Relaxed structures from a DFT study of N on O's site in amorphous In-Ga oxide (In:Ga = 1:5)

They can include metastable forms and reference structures, such as a clean host or a free molecule. Learned potentials proposed many of the starting structures, and made any amorphous part.

A periodic cell (Ga60In12NO107, charge +1), relaxed in r2SCAN:
180
Lattice="12.9808 0 0 0 12.9808 0 0 0 12.9808" pbc="T T T"
O 12.837 11.901 0.033
O 6.217 9.749 0.131
O 10.519 8.34 0.445
Ga 0.76 7.405 0.571
O 8.458 0.726 0.693
O 2.606 7.393 0.702
O 4.619 2.07 0.756
O 2.222 3.68 0.828
O 12.347 4.265 0.898
O 0.443 1.745 0.969
O 9.114 10.866 1.002
O 7.722 3.805 1.143
Ga 5.981 6.326 1.212
Ga 12.693 0.111 1.412
Ga 3.942 3.562 1.579
In 10.743 6.546 1.597
Ga 7.705 2.039 1.732
In 10.812 2.818 1.654
O 1.435 10.34 1.732
Ga 5.113 0.343 1.753
O 10.953 0.641 1.773
Ga 10.119 9.526 1.805
Ga 9.464 12.516 1.804
O 5.264 7.881 1.878
Ga 5.802 9.768 1.947
O 4.778 5.176 2.049
O 7.639 6.307 1.962
O 12.796 6.936 2.037
Ga 0.694 3.437 2.183
Ga 3.458 8.101 2.234
O 3.962 9.91 2.341
O 5.986 11.702 2.28
O 10.149 4.791 2.49
O 3.446 12.944 2.58
O 6.358 1.372 2.756
O 11.03 10.716 2.847
Ga 2.745 11.212 2.786
Ga 8.164 4.643 2.896
O 8.984 2.561 3.043
O 9.877 8.021 3.003
O 0.403 12.566 2.997
O 12.027 2.917 3.329
O 7.117 9.61 3.335
O 3.715 3.156 3.374
O 1.123 4.878 3.385
O 8.694 12.254 3.503
O 1.414 2.22 3.626
In 0 10.467 3.553
Ga 0.799 6.849 3.728
O 2.54 7.539 3.703
In 7.77 7.6 3.667
Ga 3.022 1.328 3.841
O 6.546 3.967 3.829
Ga 7.037 11.488 3.755
Ga 5.15 5.199 3.935
O 12.69 8.425 4.2
O 8.578 5.721 4.34
O 1.946 10.506 4.295
In 12.681 1.032 4.363
In 11.176 4.532 4.375
O 5.883 6.833 4.436
Ga 6.218 2.277 4.493
Ga 2.377 4.016 4.497
Ga 10.949 8.079 4.62
Ga 9.329 1.944 4.77
O 10.648 0.743 4.919
O 4.673 1.368 4.907
In 10.164 11.595 4.898
O 3.72 5.245 5.114
O 2.651 0.01 5.2
O 12.225 11.583 5.275
O 11.036 6.379 5.387
O 10.04 9.454 5.387
O 6.267 12.068 5.36
O 7.68 1.601 5.471
O 1.046 6.275 5.553
O 9.726 3.602 5.66
Ga 4.477 12.598 5.684
In 2.959 7.144 5.891
O 8.048 7.725 5.933
O 2.404 2.962 6.084
Ga 2.214 10.462 6.088
O 12.252 3.946 6.194
Ga 6.24 7.212 6.216
O 3.996 10.838 6.249
O 0.3 1.148 6.342
In 8.96 5.757 6.345
O 5.836 3.061 6.511
Ga 8.597 9.396 6.591
O 4.707 8.043 6.741
O 1.665 8.793 6.677
O 8.871 11.346 6.657
Ga 4.073 2.561 6.782
Ga 12.93 5.578 6.805
Ga 1.964 0.451 6.892
O 6.779 9.776 6.958
O 6.899 5.724 7.112
Ga 7.05 11.69 7.071
Ga 12.56 11.674 7.051
O 4.062 0.692 7.322
Ga 7.544 1.965 7.31
Ga 0.59 2.75 7.308
Ga 10.639 3.389 7.349
O 1.404 11.675 7.279
Ga 4.936 9.783 7.513
O 9.437 1.935 7.68
Ga 0.165 8.517 7.743
O 12.032 9.945 7.665
Ga 5.935 4.407 7.947
O 0.953 4.464 8.026
O 10.141 5.11 8.032
O 12.273 6.854 7.962
O 7.062 0.352 8.076
O 2.763 6.586 8.056
O 11.405 12.481 8.204
O 4.078 3.822 8.267
O 1.788 1.628 8.411
O 11.983 2.587 8.398
O 9.182 9.061 8.36
O 5.582 11.356 8.392
O 7.157 3.177 8.689
Ga 2.582 4.872 8.66
O 3.516 9.553 8.839
In 10.388 10.703 8.799
Ga 10.218 0.749 8.852
Ga 4.619 12.822 8.877
Ga 2.695 7.964 9.226
Ga 11.156 6.082 9.357
O 0.902 8.511 9.466
O 9.14 12.296 9.543
O 5.73 5.316 9.631
O 2.958 12.375 9.579
Ga 8.171 8.472 9.744
Ga 1.778 0.742 10.035
Ga 7.324 12.922 9.952
O 6.454 8.015 10.068
Ga 12.031 2.754 10.228
O 5.462 0.473 10.344
O 8.765 6.764 10.329
Ga 2.98 10.668 10.252
O 10.518 1.747 10.398
Ga 7.092 2.954 10.496
O 11.622 4.691 10.532
O 2.755 4.856 10.536
O 0.052 0.585 10.556
O 11.373 7.547 10.569
O 11.606 10.532 10.614
Ga 4.518 4.417 10.665
Ga 6.994 6.148 10.705
Ga 12.672 8.963 10.794
O 3.291 7.685 10.942
O 7.915 1.414 10.989
O 5.349 2.908 11.167
O 9.037 9.161 11.222
O 1.449 10.659 11.21
O 7.243 11.538 11.188
O 7.767 4.456 11.28
Ga 12.112 12.21 11.328
O 0.444 3.149 11.394
O 4.402 10.392 11.352
O 2.74 1.452 11.528
In 5.16 8.472 11.677
Ga 9.915 7.559 11.779
Ga 4.618 1.332 11.92
In 9.107 11.047 11.916
Ga 9.503 1.291 11.978
Ga 2.736 6.264 11.966
O 10.414 12.641 12.045
Ga 12.67 4.707 12.116
O 4.546 5.518 12.243
O 0.864 6.136 12.176
Ga 5.753 11.302 12.206
N 5.73 6.439 12.31
Ga 1.574 2.358 12.638
O 0.156 8.854 12.597
O 9.987 2.923 12.738
Ga 8.85 4.396 12.732
O 9.883 5.907 12.754
O 5.042 12.783 12.94
Ga 1.034 10.47 12.97

A periodic cell (Ga60In12NO107, charge +1), relaxed in HSE06:
180
Lattice="12.9808 0 0 0 12.9808 0 0 0 12.9808" pbc="T T T"
Ga 1.013 10.459 0
O 12.832 11.9 0.033
O 6.204 9.755 0.133
O 10.492 8.342 0.455
Ga 0.751 7.382 0.571
O 8.452 0.734 0.696
O 2.594 7.392 0.699
O 4.62 2.069 0.751
O 2.226 3.662 0.83
O 12.362 4.22 0.891
O 0.472 1.719 0.979
O 9.114 10.876 1.018
O 7.746 3.811 1.152
Ga 5.976 6.33 1.214
Ga 12.686 0.108 1.416
Ga 3.941 3.552 1.581
In 10.717 6.563 1.61
O 10.945 0.651 1.741
Ga 7.71 2.049 1.738
In 10.81 2.828 1.659
O 1.422 10.375 1.738
Ga 5.109 0.344 1.753
Ga 10.114 9.532 1.813
Ga 9.456 12.532 1.809
O 5.25 7.88 1.872
Ga 5.79 9.768 1.949
O 4.787 5.162 2.043
O 7.627 6.313 1.972
O 12.78 6.903 2.025
Ga 0.702 3.43 2.185
Ga 3.449 8.099 2.226
O 3.95 9.905 2.331
O 5.973 11.699 2.285
O 10.158 4.803 2.501
O 3.449 12.943 2.593
O 6.358 1.377 2.748
Ga 2.747 11.211 2.786
Ga 8.164 4.65 2.9
O 11.032 10.708 2.852
O 8.992 2.564 3.045
O 9.86 8.031 3.005
O 0.354 12.578 3.02
O 12.022 2.927 3.331
O 7.101 9.604 3.332
O 3.711 3.148 3.369
O 1.129 4.874 3.387
O 8.688 12.236 3.498
O 1.413 2.221 3.624
In 12.972 10.479 3.567
Ga 0.794 6.848 3.718
O 2.528 7.546 3.692
In 7.763 7.601 3.672
Ga 3.02 1.332 3.848
O 6.544 3.961 3.826
Ga 7.028 11.481 3.754
Ga 5.157 5.2 3.928
O 12.677 8.424 4.163
O 8.562 5.724 4.346
O 1.935 10.527 4.296
In 12.67 1.061 4.36
In 11.175 4.535 4.382
O 5.891 6.828 4.434
Ga 6.226 2.271 4.491
Ga 2.389 4.017 4.49
Ga 10.944 8.086 4.615
Ga 9.337 1.949 4.772
O 10.646 0.736 4.892
O 4.676 1.379 4.917
In 10.155 11.591 4.894
O 3.718 5.26 5.089
O 2.658 0.023 5.209
O 12.198 11.546 5.296
O 11.017 6.384 5.365
O 10.04 9.45 5.395
O 6.248 12.065 5.352
O 7.689 1.611 5.471
O 1.045 6.295 5.545
O 9.739 3.602 5.661
Ga 4.472 12.609 5.698
In 2.958 7.149 5.877
O 8.043 7.733 5.936
O 2.426 2.966 6.075
Ga 2.207 10.467 6.085
O 12.252 3.964 6.198
Ga 6.238 7.212 6.212
O 3.983 10.845 6.249
O 0.299 1.179 6.323
In 8.964 5.775 6.34
O 5.854 3.052 6.523
Ga 8.592 9.407 6.593
O 8.838 11.347 6.604
O 4.702 8.048 6.717
O 1.662 8.798 6.671
Ga 4.088 2.556 6.775
Ga 12.962 5.57 6.803
Ga 1.94 0.453 6.88
O 6.769 9.777 6.962
O 6.903 5.727 7.104
Ga 12.537 11.628 7.064
Ga 7.04 11.693 7.058
O 4.063 0.697 7.329
Ga 7.547 1.964 7.312
Ga 0.592 2.754 7.311
O 1.381 11.68 7.26
Ga 10.638 3.404 7.355
Ga 4.931 9.788 7.498
O 9.445 1.941 7.686
O 12.029 9.917 7.701
Ga 0.179 8.505 7.75
Ga 5.955 4.405 7.948
O 0.988 4.462 8.007
O 10.145 5.128 8.029
O 2.778 6.592 8.045
O 12.298 6.838 7.957
O 7.071 0.35 8.073
O 11.383 12.454 8.202
O 4.098 3.832 8.253
O 1.777 1.611 8.404
O 11.991 2.618 8.399
O 9.16 9.093 8.368
O 5.573 11.368 8.373
Ga 2.61 4.879 8.647
O 7.17 3.177 8.694
Ga 10.201 0.73 8.848
O 3.523 9.551 8.839
In 10.402 10.68 8.858
Ga 4.609 12.819 8.879
Ga 2.714 7.961 9.22
Ga 11.194 6.077 9.353
O 0.918 8.483 9.467
O 9.128 12.283 9.529
O 5.752 5.313 9.637
O 2.955 12.364 9.59
Ga 8.177 8.483 9.762
Ga 7.322 12.926 9.948
Ga 1.777 0.736 10.032
O 6.466 8.028 10.095
Ga 12.027 2.753 10.225
O 5.458 0.475 10.339
Ga 2.983 10.657 10.258
O 10.533 1.724 10.393
O 8.753 6.787 10.375
Ga 7.097 2.963 10.499
O 11.64 4.687 10.535
O 2.777 4.87 10.52
O 0.06 0.558 10.556
O 11.387 7.545 10.562
O 11.652 10.529 10.61
Ga 4.533 4.424 10.664
Ga 6.991 6.158 10.728
Ga 12.708 8.964 10.798
O 3.305 7.686 10.937
O 7.925 1.42 10.976
O 5.351 2.909 11.161
O 9.092 9.197 11.196
O 1.463 10.594 11.227
O 7.229 11.554 11.199
O 7.764 4.46 11.298
O 4.407 10.383 11.35
Ga 12.099 12.209 11.338
O 0.441 3.127 11.395
O 2.74 1.452 11.522
In 5.165 8.473 11.682
Ga 9.934 7.566 11.777
Ga 4.615 1.335 11.916
Ga 9.504 1.288 11.975
Ga 2.741 6.272 11.955
In 9.061 11.05 11.953
O 10.389 12.623 12.026
Ga 12.685 4.686 12.12
O 4.555 5.541 12.228
O 0.877 6.113 12.183
Ga 5.736 11.306 12.208
N 5.715 6.441 12.314
Ga 1.574 2.344 12.642
O 0.144 8.837 12.612
O 9.983 2.916 12.744
Ga 8.864 4.4 12.733
O 9.899 5.909 12.764
O 5.033 12.786 12.94

A periodic cell (Ga60In12NO107, net moment 1 μB), relaxed in r2SCAN:
180
Lattice="12.9808 0 0 0 12.9808 0 0 0 12.9808" pbc="T T T"
O 6.364 9.775 0.067
Ga 1.003 10.42 0.08
O 12.804 11.86 0.07
O 10.493 8.239 0.347
O 8.337 0.651 0.594
O 11.905 4.631 0.627
Ga 0.658 7.345 0.639
O 4.436 2.106 0.824
O 2.48 7.409 0.785
Ga 5.795 6.229 0.946
O 0.197 1.824 0.971
O 2.023 3.66 0.972
O 9.195 10.783 0.991
O 7.655 3.744 1.081
Ga 12.626 0.089 1.429
In 10.739 6.361 1.399
In 10.843 2.82 1.556
Ga 3.831 3.651 1.61
O 5.148 7.849 1.579
Ga 5.037 0.381 1.719
O 10.883 0.596 1.711
Ga 7.688 1.988 1.691
Ga 10.196 9.415 1.748
Ga 9.396 12.504 1.682
Ga 5.797 9.676 1.825
O 1.518 10.29 1.802
O 7.384 6.24 1.967
O 12.746 6.89 2.139
O 5.971 11.697 2.071
O 4.695 5.208 2.155
Ga 3.439 8.075 2.248
Ga 0.79 3.261 2.433
O 10.016 4.749 2.482
O 4.04 9.851 2.479
O 6.318 1.358 2.724
O 3.467 12.91 2.668
Ga 8.076 4.677 2.822
O 11.144 10.539 2.842
O 9.008 2.439 2.94
O 9.873 7.921 2.906
Ga 2.829 11.164 2.876
O 0.362 12.466 2.967
O 12.033 2.979 3.238
O 7.09 9.588 3.213
O 3.559 3.149 3.407
O 8.683 12.2 3.382
O 1.146 4.819 3.497
O 1.327 1.957 3.647
In 7.732 7.595 3.582
In 0.115 10.385 3.624
Ga 7 11.478 3.559
O 6.527 3.955 3.792
Ga 0.83 6.823 3.791
O 2.574 7.507 3.752
Ga 3.02 1.321 3.92
Ga 5.225 5.289 3.948
In 11.159 4.531 4.334
O 8.455 5.74 4.329
O 12.742 8.381 4.29
In 12.687 0.851 4.436
O 5.83 6.962 4.437
O 2.065 10.496 4.432
Ga 6.222 2.267 4.461
Ga 10.95 8.035 4.506
Ga 2.476 4.174 4.641
Ga 9.335 1.892 4.677
In 10.237 11.513 4.694
O 10.651 0.682 4.83
O 4.672 1.392 4.964
O 3.849 5.303 5.216
O 6.218 12.064 5.157
O 10.984 6.363 5.313
O 10.067 9.408 5.3
O 12.278 11.59 5.282
O 2.669 12.966 5.272
O 7.69 1.549 5.393
O 9.74 3.54 5.572
O 1.161 6.242 5.614
Ga 4.485 12.59 5.752
O 7.986 7.822 5.927
In 3.043 7.223 5.985
O 2.422 2.947 6.063
O 12.265 3.966 6.185
Ga 6.213 7.27 6.231
In 8.927 5.828 6.295
Ga 2.372 10.484 6.257
O 0.303 1.137 6.398
O 8.966 11.41 6.386
O 5.902 3.078 6.452
Ga 8.64 9.475 6.526
O 4.11 10.954 6.627
Ga 4.126 2.571 6.736
Ga 7.226 11.864 6.749
Ga 0.032 5.542 6.84
O 1.726 8.812 6.75
O 4.782 8.181 6.854
Ga 1.969 0.453 6.961
O 6.865 5.762 7.118
O 6.875 10.069 7.07
Ga 12.554 11.651 7.081
Ga 7.482 2.015 7.23
Ga 0.576 2.751 7.346
Ga 10.604 3.377 7.285
O 4.02 0.731 7.37
O 1.399 11.683 7.351
O 9.38 1.928 7.636
O 12.078 9.918 7.697
Ga 0.217 8.495 7.789
O 6.977 0.338 7.865
O 10.076 5.112 7.933
O 12.267 6.847 7.912
O 1.027 4.451 8.046
Ga 5.907 4.453 7.986
Ga 5.207 9.8 7.994
O 2.818 6.605 8.118
O 4.111 3.861 8.157
O 11.37 12.443 8.233
O 9.243 9.046 8.258
O 11.946 2.635 8.375
O 1.744 1.63 8.478
O 7.061 3.148 8.672
Ga 2.66 4.873 8.723
Ga 10.055 0.654 8.795
In 10.437 10.625 8.869
O 5.612 11.457 8.944
O 3.504 9.577 8.992
Ga 4.492 12.887 8.957
Ga 11.057 6.127 9.244
Ga 2.744 7.944 9.341
O 8.987 12.142 9.347
O 0.909 8.399 9.537
Ga 8.025 8.514 9.519
O 6.228 8.695 9.505
O 5.738 5.371 9.725
O 2.892 12.399 9.75
Ga 7.117 12.668 9.752
O 8.687 6.797 10.002
Ga 1.687 0.774 10.112
Ga 11.889 2.761 10.201
O 5.387 0.822 10.251
O 10.456 1.648 10.326
Ga 6.9 2.677 10.426
O 11.508 4.722 10.396
Ga 2.968 10.675 10.399
O 11.31 7.531 10.538
O 2.826 4.881 10.562
O 12.964 0.553 10.652
Ga 7.274 5.83 10.662
O 11.606 10.456 10.654
O 7.888 1.207 10.764
Ga 12.696 8.912 10.863
Ga 4.589 4.627 10.993
O 3.448 7.615 11.015
O 7.89 4.148 11.098
O 8.863 9.097 11.1
O 1.392 10.531 11.281
O 7.137 11.61 11.268
O 5.362 3.039 11.391
O 0.29 3.199 11.386
Ga 12.041 12.151 11.371
In 5.366 8.519 11.472
O 2.606 1.554 11.593
O 4.299 10.352 11.597
Ga 9.795 7.56 11.678
Ga 9.383 1.184 11.865
Ga 4.492 1.458 11.942
Ga 12.571 4.85 11.938
In 8.924 10.936 11.943
O 10.287 12.521 11.954
O 0.854 6.187 12.143
Ga 2.753 6.298 12.124
N 6.43 6.743 12.132
Ga 5.682 11.338 12.314
O 9.501 5.948 12.634
Ga 1.392 2.44 12.671
O 9.922 2.787 12.684
Ga 8.795 4.259 12.666
O 4.298 5.381 12.668
O 0.071 8.829 12.7
O 4.923 12.871 12.886

A periodic cell (Ga60In12NO107, net moment 1 μB), relaxed in HSE06:
180
Lattice="12.9808 0 0 0 12.9808 0 0 0 12.9808" pbc="T T T"
O 6.33 9.786 0.072
Ga 0.986 10.415 0.078
O 12.796 11.857 0.068
O 10.498 8.229 0.356
O 8.34 0.649 0.604
O 11.872 4.638 0.606
Ga 0.66 7.338 0.634
O 4.446 2.105 0.815
O 2.478 7.421 0.777
O 0.203 1.809 0.976
O 2.021 3.635 0.981
Ga 5.782 6.242 0.96
O 9.206 10.786 0.994
O 7.673 3.744 1.098
Ga 12.617 0.086 1.428
In 10.737 6.356 1.398
In 10.841 2.823 1.561
Ga 3.83 3.639 1.606
O 5.14 7.852 1.607
Ga 5.038 0.38 1.729
O 10.878 0.597 1.693
Ga 7.701 1.99 1.699
Ga 10.195 9.41 1.75
Ga 9.393 12.505 1.694
Ga 5.783 9.687 1.834
O 1.501 10.308 1.798
O 7.369 6.243 1.977
O 4.701 5.191 2.149
O 12.753 6.865 2.128
O 5.962 11.699 2.105
Ga 3.426 8.087 2.243
Ga 0.804 3.253 2.451
O 10.01 4.758 2.489
O 4.018 9.862 2.455
O 6.321 1.368 2.719
O 3.462 12.916 2.672
Ga 8.072 4.689 2.825
O 9.029 2.424 2.939
O 9.859 7.925 2.906
O 11.137 10.524 2.854
Ga 2.815 11.173 2.866
O 0.332 12.461 2.971
O 12.038 3.01 3.223
O 7.075 9.581 3.219
O 3.551 3.133 3.397
O 8.684 12.175 3.387
O 1.169 4.813 3.504
In 7.726 7.594 3.582
In 0.104 10.386 3.623
Ga 6.998 11.467 3.581
O 1.318 1.938 3.653
O 2.568 7.518 3.747
O 6.528 3.954 3.798
Ga 0.833 6.824 3.782
Ga 3.018 1.321 3.932
Ga 5.234 5.294 3.94
In 11.149 4.532 4.334
O 8.446 5.745 4.336
O 12.73 8.38 4.256
In 12.688 0.834 4.444
O 5.846 6.956 4.443
O 2.049 10.516 4.421
Ga 6.232 2.263 4.463
Ga 10.944 8.037 4.496
Ga 2.5 4.169 4.635
Ga 9.347 1.889 4.677
In 10.232 11.502 4.701
O 10.657 0.672 4.809
O 4.682 1.392 4.966
O 3.85 5.319 5.196
O 6.22 12.062 5.176
O 10.971 6.363 5.293
O 10.069 9.402 5.31
O 12.266 11.579 5.288
O 2.682 12.97 5.282
O 7.703 1.561 5.393
O 9.756 3.533 5.567
O 1.158 6.265 5.606
Ga 4.491 12.593 5.762
O 7.991 7.817 5.941
O 2.451 2.941 6.048
In 3.038 7.227 5.979
O 12.261 3.98 6.189
Ga 6.218 7.263 6.234
Ga 2.367 10.491 6.241
In 8.929 5.843 6.292
O 0.312 1.154 6.388
O 8.95 11.397 6.374
O 5.918 3.065 6.464
Ga 8.643 9.47 6.535
O 4.103 10.949 6.614
Ga 4.142 2.564 6.735
O 1.725 8.82 6.738
Ga 0.054 5.538 6.831
O 4.78 8.168 6.845
Ga 7.218 11.848 6.771
Ga 1.966 0.457 6.959
O 6.871 5.757 7.116
O 6.87 10.051 7.062
Ga 12.548 11.631 7.084
Ga 7.492 2.012 7.232
Ga 10.607 3.394 7.283
O 1.39 11.688 7.331
O 4.028 0.73 7.377
Ga 0.572 2.749 7.351
O 9.389 1.943 7.643
O 12.077 9.912 7.712
Ga 0.225 8.497 7.786
O 6.995 0.339 7.87
O 10.082 5.135 7.925
O 12.293 6.841 7.905
O 1.053 4.445 8.021
Ga 5.924 4.449 7.991
Ga 5.2 9.796 7.98
O 4.125 3.874 8.138
O 2.811 6.611 8.108
O 11.359 12.44 8.216
O 9.231 9.08 8.278
O 11.947 2.656 8.377
O 1.738 1.621 8.475
O 7.07 3.144 8.679
Ga 2.678 4.877 8.707
Ga 10.058 0.66 8.794
In 10.438 10.637 8.881
O 5.623 11.457 8.903
O 3.503 9.571 8.989
Ga 4.492 12.871 8.957
Ga 11.094 6.127 9.233
Ga 2.745 7.941 9.337
O 8.99 12.157 9.342
O 0.911 8.398 9.532
Ga 8.026 8.536 9.543
O 6.231 8.704 9.52
O 5.745 5.359 9.736
O 2.885 12.39 9.737
Ga 7.121 12.685 9.759
O 8.661 6.823 10.036
Ga 1.687 0.766 10.11
Ga 11.885 2.772 10.2
O 5.383 0.773 10.269
O 10.466 1.647 10.329
Ga 6.92 2.702 10.437
O 11.532 4.727 10.388
Ga 2.958 10.67 10.389
O 2.834 4.891 10.541
O 11.308 7.53 10.529
O 12.971 0.529 10.646
O 11.623 10.46 10.638
Ga 7.259 5.849 10.684
O 7.886 1.222 10.777
Ga 12.7 8.916 10.856
Ga 4.584 4.619 10.992
O 3.449 7.616 11.008
O 7.873 4.169 11.13
O 8.883 9.117 11.113
O 1.4 10.513 11.289
O 7.136 11.611 11.264
O 5.345 3.019 11.352
O 0.28 3.186 11.399
Ga 12.034 12.148 11.374
In 5.354 8.532 11.462
O 2.602 1.542 11.595
O 4.304 10.361 11.566
Ga 9.799 7.563 11.679
Ga 9.386 1.182 11.87
Ga 4.491 1.445 11.944
Ga 12.58 4.843 11.94
O 10.275 12.511 11.936
In 8.903 10.943 11.964
Ga 2.759 6.303 12.119
N 6.397 6.763 12.144
O 0.866 6.169 12.153
Ga 5.671 11.345 12.3
O 9.488 5.959 12.644
Ga 1.388 2.423 12.677
O 9.912 2.782 12.698
Ga 8.804 4.266 12.681
O 4.287 5.373 12.661
O 0.071 8.818 12.69
O 4.923 12.866 12.902

A periodic cell (Ga60In12NO107, charge -1), relaxed in r2SCAN:
180
Lattice="12.9808 0 0 0 12.9808 0 0 0 12.9808" pbc="T T T"
O 6.42 9.775 0.037
Ga 1.009 10.417 0.076
O 12.74 11.798 0.085
O 10.475 8.238 0.348
O 8.307 0.658 0.579
O 11.856 4.603 0.65
Ga 0.634 7.348 0.654
O 4.399 2.132 0.819
O 2.446 7.383 0.806
O 0.078 1.75 0.924
O 1.875 3.587 1.028
Ga 5.933 6.244 0.979
O 9.176 10.782 1.037
O 7.698 3.783 1.078
Ga 12.568 0.035 1.436
Ga 3.776 3.79 1.445
In 10.71 6.357 1.416
O 5.172 7.872 1.497
In 10.852 2.787 1.551
Ga 5.024 0.422 1.664
O 10.84 0.562 1.745
Ga 7.684 2.021 1.673
Ga 9.338 12.519 1.697
Ga 10.214 9.419 1.751
Ga 5.814 9.693 1.796
O 1.528 10.3 1.798
O 7.516 6.311 1.951
O 5.965 11.712 2.037
O 4.822 5.244 2.147
O 12.722 6.886 2.154
Ga 3.46 8.048 2.215
Ga 0.763 3.25 2.484
O 10.051 4.748 2.538
O 4.054 9.835 2.456
O 3.478 12.912 2.645
O 6.32 1.367 2.698
Ga 8.125 4.704 2.831
O 9.026 2.422 2.917
O 9.892 7.942 2.922
O 11.161 10.529 2.854
Ga 2.856 11.161 2.859
O 0.347 12.45 2.968
O 7.081 9.61 3.207
O 12.023 2.938 3.261
O 3.524 3.216 3.311
O 8.661 12.205 3.4
Ga 6.973 11.499 3.545
O 1.324 1.924 3.638
O 1.08 4.823 3.558
In 7.762 7.637 3.606
In 0.139 10.387 3.629
O 2.597 7.5 3.738
O 6.583 3.963 3.786
Ga 0.845 6.834 3.8
Ga 3.04 1.359 3.868
Ga 5.268 5.294 3.942
O 8.449 5.773 4.338
O 12.764 8.389 4.298
In 12.7 0.828 4.448
Ga 6.251 2.274 4.446
In 11.244 4.543 4.353
O 5.846 6.989 4.419
O 2.096 10.501 4.425
Ga 10.971 8.049 4.517
Ga 2.506 4.192 4.61
Ga 9.368 1.899 4.658
In 10.242 11.51 4.684
O 10.662 0.666 4.833
O 4.669 1.418 4.915
O 6.19 12.063 5.147
O 2.671 0.004 5.25
O 3.878 5.316 5.195
O 10.983 6.379 5.314
O 10.093 9.415 5.328
O 12.287 11.577 5.294
O 7.723 1.529 5.362
O 9.791 3.542 5.558
O 1.195 6.28 5.633
Ga 4.469 12.605 5.74
O 7.992 7.858 5.921
O 2.435 2.952 6.02
In 3.074 7.24 5.993
O 12.311 3.994 6.215
Ga 6.228 7.273 6.219
In 8.957 5.84 6.288
Ga 2.386 10.493 6.255
O 8.934 11.408 6.347
O 0.311 1.158 6.402
O 5.944 3.054 6.394
Ga 8.644 9.492 6.544
O 4.113 10.973 6.649
Ga 4.151 2.583 6.675
O 1.733 8.829 6.739
Ga 7.205 11.864 6.735
Ga 1.97 0.456 6.947
Ga 0.138 5.531 6.889
O 4.81 8.191 6.861
O 6.897 5.746 7.047
O 6.868 10.086 7.132
Ga 12.552 11.612 7.096
Ga 7.501 2.006 7.197
O 4.028 0.747 7.343
Ga 10.627 3.382 7.284
O 1.399 11.687 7.343
Ga 0.616 2.758 7.363
O 9.407 1.918 7.606
O 12.073 9.89 7.716
O 6.962 0.339 7.84
Ga 0.246 8.491 7.799
O 10.089 5.119 7.936
O 12.316 6.828 7.927
Ga 5.949 4.454 7.973
O 4.151 3.871 8.056
O 1.118 4.437 8.079
O 2.819 6.633 8.115
Ga 5.203 9.81 8.051
O 11.366 12.414 8.235
O 9.22 9.044 8.276
O 11.972 2.653 8.377
O 1.753 1.604 8.487
O 7.091 3.127 8.632
Ga 2.777 4.886 8.734
Ga 10.049 0.636 8.769
In 10.43 10.602 8.915
O 3.508 9.553 9.023
O 5.586 11.492 8.996
Ga 4.489 12.945 8.958
Ga 11.099 6.108 9.239
O 8.968 12.139 9.3
Ga 2.752 7.915 9.403
O 5.795 5.352 9.628
O 0.918 8.407 9.55
Ga 7.994 8.545 9.556
O 6.2 8.71 9.597
Ga 7.121 12.688 9.732
O 2.914 12.396 9.765
Ga 1.691 0.756 10.13
O 8.648 6.842 10.079
O 5.365 0.943 10.218
Ga 11.888 2.734 10.202
O 10.46 1.617 10.305
Ga 6.86 2.697 10.396
O 11.479 4.699 10.4
Ga 2.998 10.67 10.425
O 3.001 4.989 10.53
O 11.306 7.522 10.525
O 11.638 10.445 10.646
O 12.962 0.535 10.668
O 7.879 1.224 10.725
Ga 7.25 5.82 10.679
Ga 12.689 8.888 10.866
O 7.951 4.136 11.038
O 3.343 7.608 11.118
O 8.927 9.148 11.077
Ga 4.78 4.891 11.24
O 1.414 10.572 11.295
O 7.116 11.651 11.261
O 5.399 3.144 11.427
O 0.271 3.195 11.389
Ga 12.02 12.138 11.381
O 2.578 1.557 11.611
In 5.322 8.38 11.586
Ga 9.786 7.557 11.666
O 4.289 10.281 11.651
Ga 9.362 1.17 11.835
Ga 4.484 1.562 11.939
O 10.248 12.494 11.933
Ga 12.508 4.817 11.963
In 8.841 10.93 12.012
O 0.752 6.185 12.145
Ga 2.634 6.178 12.117
N 6.034 6.368 12.056
Ga 5.653 11.328 12.283
Ga 8.818 4.246 12.62
O 9.525 5.938 12.628
Ga 1.325 2.39 12.695
O 9.925 2.755 12.672
O 0.07 8.83 12.697
O 4.929 12.902 12.83
O 3.802 4.974 12.879
